Relaxed surfaces of In3AlN4 (Cm)

Miller indices refer to the conventional cell with roughly a = 12.7 Å, b = 3.5 Å, c = 6.0 Å, beta = 117.9°. A slab's termination, or an adsorbate's site, needn't be the most stable one. Unless it was free, the lattice is the bulk crystal's, which may come from another functional.

A (11-1) slab (4 Al, 12 In and 16 N atoms), relaxed in r2SCAN with the first 16 atoms held:
32
Lattice="6.5263 0 0 -2.945 5.8577 0 0 0 24.3167" pbc="T T F"
N 0.264 1.846 10.141
In 4.994 2.967 10.136
N 1.869 4.831 10.17
Al 0.249 5.843 10.165
In 6.395 0.038 11.145
In 1.793 2.902 11.136
N -1.15 4.882 11.058
N 3.582 1.635 11.214
N 5.711 0.423 13.136
Al 4.091 1.435 13.131
N 1.161 3.296 13.108
In -0.636 4.417 13.103
N 2.691 0.474 14.024
In 0.766 1.488 14.111
In 2.69 4.352 14.102
N 4.479 3.086 14.18
N 5.92 0.37 6.996
N 0.919 3.424 7.246
In 4.225 1.427 7.357
Al -0.531 4.364 7.637
In 0.829 1.491 8.046
In 2.532 4.471 8.049
N 4.437 3.434 8.054
N 2.642 0.255 8.299
In 3.185 0.054 16.132
Al 4.947 2.926 16.116
N 2.009 4.765 16.134
N 0.076 1.923 16.184
N -1.248 4.607 16.846
In 1.821 2.856 16.94
In -2.896 5.799 16.929
N 3.636 1.926 16.988

A (010) slab (6 Al, 18 In and 24 N atoms), relaxed in r2SCAN:
48
Lattice="5.9524 0 0 0.0661 11.1361 0 0 0 22.8938" pbc="T T F"
N 3.883 4.847 6.9
In 5.823 5.538 7.227
N 5.886 7.59 7.239
N 4.064 10.116 7.177
In 5.789 0.004 7.293
In 4.066 2.841 7.321
N 0.032 2.048 7.43
Al 4.309 8.386 7.617
In 2.995 5.519 8.736
N 1.03 4.619 8.789
In 3.056 11.012 8.82
N 2.809 2.035 8.852
Al 1.012 2.687 8.896
In 1.114 8.246 8.87
N 1.064 10.358 8.881
N 3.215 7.697 8.988
N 3.979 4.809 10.508
N 0.19 2.17 10.616
In 3.993 2.684 10.583
In 0.054 5.429 10.571
N 5.879 7.603 10.611
N 4.072 10.21 10.601
In 0.089 11.11 10.632
Al 4.083 8.283 10.653
Al 1.074 2.715 12.241
N 2.87 2.035 12.283
N 1.063 4.642 12.293
In 3.032 5.542 12.262
N 3.199 7.738 12.278
In 1.05 8.252 12.311
In 3.063 10.997 12.323
N 1.036 10.377 12.386
N 0.206 2.129 13.906
In 4.057 2.678 14.024
N 4.007 4.79 14.013
N 5.818 7.603 14.042
Al 4.021 8.255 13.998
In 0.047 5.444 14.074
N 4.039 10.187 14.105
In 6.004 11.087 14.158
Al 1.3 2.818 15.277
N 3.042 7.616 15.464
In 2.846 5.572 15.601
In 1.122 8.409 15.573
N 2.876 2.022 15.654
N 1.055 4.548 15.717
In 2.88 11.106 15.667
N 0.94 10.415 15.993

A (10-1) slab (4 Al, 12 In and 16 N atoms), relaxed in r2SCAN with the first 16 atoms held:
32
Lattice="3.4215 0 0 0 11.1363 0 0 0 24.4627" pbc="T T F"
N 1.711 9.097 10.146
In 1.711 0.131 10.32
In 1.711 5.552 10.302
N 1.711 3.364 10.459
N 0 0.916 11.34
Al 0 2.826 11.33
N 0 6.297 11.283
In 0 8.414 11.273
N 0 3.511 13.122
In 0 5.682 13.296
In 0 11.102 13.279
N 0 8.915 13.435
In 1.711 2.829 14.249
N 1.711 0.711 14.259
N 1.711 6.467 14.317
Al 1.711 8.377 14.307
N 0 3.667 7.278
In 0 5.699 7.461
In 0 10.9 7.502
N 0 8.859 7.615
N 1.711 0.768 8.193
In 1.711 2.919 8.221
N 1.711 6.528 8.347
Al 1.711 8.412 8.334
N 1.711 9.094 16.094
In 1.711 0.12 16.368
N 1.711 3.411 16.414
In 1.711 5.597 16.418
Al 0 2.683 16.898
In 0 8.213 16.966
N 0 0.947 17.218
N 0 6.237 17.451

A (31-3) slab (6 Al, 18 In and 24 N atoms), relaxed in r2SCAN with the first 16 atoms held:
48
Lattice="8.1244 0 0 0.5162 8.1322 0 0 0 23.1929" pbc="T T F"
N 1.958 6.688 10.603
N 2.373 3.243 10.728
In 4.322 4.046 10.738
In 0.93 4.792 10.72
In 8.019 0.081 10.753
Al 4.727 0.692 10.769
N 6.545 7.426 10.778
N 5.759 2.394 10.874
N 3.603 0.578 12.319
N 4.535 5.265 12.444
In 3.092 6.814 12.436
N 8.19 1.316 12.494
In 2.056 2.103 12.47
Al 6.888 2.714 12.485
In 6.484 6.068 12.454
N 7.921 4.417 12.59
N 6.644 7.268 7.099
N 5.59 2.68 7.241
N 2.145 3.394 7.32
In 4.093 4.09 7.394
In 8.61 7.874 7.401
In 4.89 0.748 7.451
N 2.006 6.487 7.59
Al 1.196 4.861 7.723
N 0.175 1.2 8.928
In 2.136 2.017 8.949
In 6.866 2.778 8.944
N 7.888 4.673 8.895
In 6.361 6.218 8.948
N 4.397 5.422 9.045
Al 3.113 6.838 9.074
N 3.586 0.385 9.179
N 5.771 2.609 14.042
In 4.75 0.724 14.143
In 4.213 4.106 14.238
Al 0.917 4.764 14.222
N 6.692 7.29 14.205
N 2.205 3.341 14.264
N 1.898 6.438 14.255
In 8.615 8.123 14.285
Al 3.266 6.781 15.511
N 3.386 0.327 15.719
In 7.137 2.787 15.687
In 2.032 1.861 15.811
N 7.973 4.676 15.757
In 6.355 5.953 15.809
N 4.363 5.409 15.911
N 0.112 1.105 16.12
